Relaxed point defects in Pb3As2S8 (R-3c)

Each is one defect in a periodic cell, named by the atoms that it adds and removes. Nearby atoms may have rearranged, and its site needn't be the most stable one. Unless it was free, the lattice is the bulk crystal's, which may come from another functional.

One S vacancy (As12Pb18S47, charge +2), loosely relaxed in r2SCAN:
77
Lattice="0 5.3477 -9.2091 0 10.6954 9.2091 13.8937 8.0215 0" pbc="T T T"
As 9.183 10.681 -8.968
Pb 1.877 8.269 -7.144
S 13.667 12.85 -7.055
Pb 10.636 13.406 -6.915
Pb 6.087 10.68 -6.754
S 9.18 10.652 -6.785
S 11.346 16.283 -5.156
S 3.567 6.255 -5.06
S 6.489 8.325 -5.133
S 3.223 9.746 -5.053
As 13.624 12.08 -5.07
S 8.503 14.152 -4.987
As 4.463 8.099 -4.372
As 9.353 16.039 -4.35
S 1.618 3.562 -4.265
S 5.815 11.858 -3.987
S 12.121 13.024 -3.907
S 13.878 18.737 -2.452
Pb 3.026 5.328 -2.293
Pb 7.668 7.879 -2.27
S 9.198 10.634 -2.263
Pb 3.246 10.923 -2.257
S 4.533 8.062 -2.186
Pb 7.706 13.338 -2.243
Pb 12.403 15.931 -2.198
S 9.416 16.083 -2.162
Pb 12.225 10.721 -2.066
S 1.163 6.993 -0.9
S 0.749 3.504 -0.707
S 2.898 13.691 -0.728
S 7.163 5.635 -0.47
S 10.473 6.929 -0.485
S 5.526 11.43 -0.462
S 11.782 13.655 -0.513
S 10.002 19.496 -0.492
S 6.178 15.008 -0.405
As 13.883 18.698 -0.291
As 9.238 10.639 -0.078
As 13.876 13.426 0.023
As 4.871 13.398 0.182
S 2.026 10.408 0.442
S 12.601 17.069 0.426
S 3.462 17.052 0.503
S 6.745 18.408 0.517
S 13.15 20.567 0.513
S 3.855 4.466 0.629
S 11.288 10.344 0.622
S 8.547 12.56 0.637
S 7.999 9.023 0.661
Pb 1.762 13.077 1.874
S 0.153 5.454 2.197
Pb 10.844 18.641 2.169
S 4.605 8.129 2.274
S 9.206 16.126 2.255
Pb 6.047 16.254 2.331
Pb 1.457 8.236 2.418
Pb 6.334 10.708 2.369
Pb 10.726 13.266 2.408
S 4.712 13.391 2.359
S 2.013 10.975 3.98
S 13.01 17.055 3.992
S 8.097 12.311 4.131
S 12.553 20.554 4.106
As 4.549 8.115 4.452
As 9.227 16.161 4.452
As 0.02 10.834 4.777
S 2.501 7.761 5.091
S 9.919 18.087 5.14
S 5.323 9.992 5.215
S 10.519 14.564 5.176
S 7.215 15.802 5.185
Pb 3.125 10.778 6.827
S 4.724 13.389 6.835
Pb 7.835 13.486 6.857
S 13.875 18.802 6.943
Pb 12.218 16.084 6.971
As 4.733 13.318 9.014

One S vacancy (As12Pb18S47), relaxed in r2SCAN:
77
Lattice="0 5.3477 -9.2091 0 10.6954 9.2091 13.8937 8.0215 0" pbc="T T T"
As 9.307 10.691 -8.984
Pb 1.764 8.028 -7.125
S 0.044 5.445 -6.897
Pb 6.227 10.641 -6.881
S 9.285 10.607 -6.799
Pb 10.975 13.567 -6.811
S 11.314 16.306 -5.297
S 6.407 8.269 -5.222
S 8.547 14.097 -5.107
S 3.605 6.157 -4.95
S 3.091 9.632 -4.946
As 0.173 5.696 -4.644
As 9.33 15.996 -4.456
As 4.43 8.069 -4.315
S 5.881 11.757 -4.099
S 1.213 3.802 -4.007
S 11.96 13.23 -3.99
Pb 12.408 10.874 -2.479
S 9.201 10.714 -2.43
S 0.028 10.79 -2.411
Pb 3.026 5.074 -2.275
Pb 7.616 7.9 -2.319
Pb 7.587 13.291 -2.313
S 9.424 16.046 -2.258
Pb 3.101 10.886 -2.243
Pb 12.345 15.769 -2.213
S 4.628 8.119 -2.145
S 1.177 6.871 -0.843
S 0.707 3.4 -0.524
S 7.271 5.618 -0.498
S 5.418 11.483 -0.515
S 2.633 13.659 -0.509
S 11.78 13.655 -0.462
S 10.092 19.505 -0.536
S 10.573 6.958 -0.445
S 5.975 14.964 -0.411
As 9.278 10.625 -0.245
As 0.026 10.689 -0.239
As 4.746 18.589 -0.153
As 13.864 13.372 0.119
As 4.655 13.377 0.238
S 7.953 9.046 0.445
S 11.316 10.301 0.379
S 12.617 17.089 0.415
S 2.035 10.333 0.472
S 6.787 18.286 0.478
S 13.176 20.603 0.547
S 8.523 12.513 0.55
S 3.431 17.007 0.567
S 3.937 4.389 0.686
S 4.657 8.051 2.202
Pb 6.338 10.706 2.207
S 9.111 16.027 2.249
S 0.083 5.423 2.287
Pb 1.454 8.129 2.318
Pb 10.915 18.707 2.315
S 4.619 13.334 2.419
Pb 10.626 13.322 2.353
Pb 1.437 13.445 2.371
Pb 6.001 16.186 2.367
S 2.006 11.065 4.024
S 13.128 16.848 4.018
S 12.604 20.355 4.032
S 8.047 12.27 4.09
As 4.654 8.052 4.379
As 9.19 16.098 4.435
As 13.887 18.743 4.752
S 2.606 7.811 5.088
S 5.421 9.926 5.141
S 9.937 18.021 5.073
S 10.493 14.514 5.156
S 7.182 15.775 5.202
Pb 3.115 10.506 6.794
S 0 10.717 6.93
S 4.701 13.257 6.872
Pb 7.902 13.482 6.879
Pb 12.246 16.051 7.011

One S vacancy (As12Pb18S47, charge +1, atomic moments summing to 0.6 μB), relaxed in r2SCAN:
77
Lattice="0 5.3477 -9.2091 0 10.6954 9.2091 13.8937 8.0215 0" pbc="T T T"
As 9.3 10.688 -8.961
Pb 1.819 8.198 -7.193
S 0.041 5.399 -6.968
Pb 10.899 13.527 -6.856
Pb 6.201 10.648 -6.848
S 9.264 10.629 -6.774
S 6.387 8.282 -5.199
S 11.36 16.288 -5.216
S 8.581 14.098 -5.095
S 3.538 6.202 -5.019
S 3.073 9.682 -4.976
As 0.158 5.327 -4.787
As 4.385 8.083 -4.353
As 9.362 16.002 -4.418
S 1.376 3.638 -4.162
S 5.857 11.75 -4.087
S 12.055 13.123 -3.973
S 9.228 10.668 -2.387
S 0.019 10.756 -2.379
Pb 3.057 5.151 -2.323
Pb 7.579 7.889 -2.302
Pb 12.315 10.71 -2.311
Pb 7.612 13.328 -2.332
S 4.533 8.063 -2.174
Pb 3.134 10.891 -2.237
S 9.368 16.03 -2.228
Pb 12.397 15.917 -2.114
S 1.147 6.932 -1
S 0.721 3.474 -0.657
S 2.738 13.684 -0.598
S 7.277 5.612 -0.503
S 5.46 11.45 -0.512
S 11.762 13.694 -0.476
S 10.1 19.504 -0.49
S 10.57 6.96 -0.428
S 6.065 14.966 -0.403
As 9.261 10.639 -0.202
As 0.04 10.718 -0.208
As 13.861 13.426 0.021
As 4.74 13.374 0.207
S 7.98 9.034 0.505
S 11.301 10.344 0.488
S 2.069 10.427 0.492
S 8.519 12.537 0.546
S 3.446 17.04 0.509
S 12.668 17.102 0.496
S 6.78 18.343 0.499
S 3.926 4.434 0.631
S 13.172 20.618 0.572
S 0.186 5.477 2.18
S 4.642 8.067 2.221
Pb 6.337 10.669 2.242
Pb 1.604 13.286 2.183
S 9.086 16.009 2.27
Pb 6.003 16.217 2.34
Pb 1.436 8.227 2.395
S 4.641 13.327 2.387
Pb 10.597 13.283 2.394
Pb 10.873 18.704 2.395
S 1.936 11.013 4.012
S 8.097 12.265 4.062
S 13.06 16.842 4.084
S 12.521 20.348 4.113
As 4.622 8.045 4.398
As 9.128 16.08 4.454
As 13.819 18.747 4.799
S 2.572 7.792 5.088
S 9.868 18.003 5.118
S 5.415 9.904 5.183
S 10.435 14.511 5.209
S 7.117 15.756 5.199
Pb 3.143 10.605 6.805
S 4.745 13.306 6.833
Pb 7.926 13.477 6.877
Pb 12.204 16.033 7.029
S 13.873 18.733 6.98
As 4.758 13.273 9.012
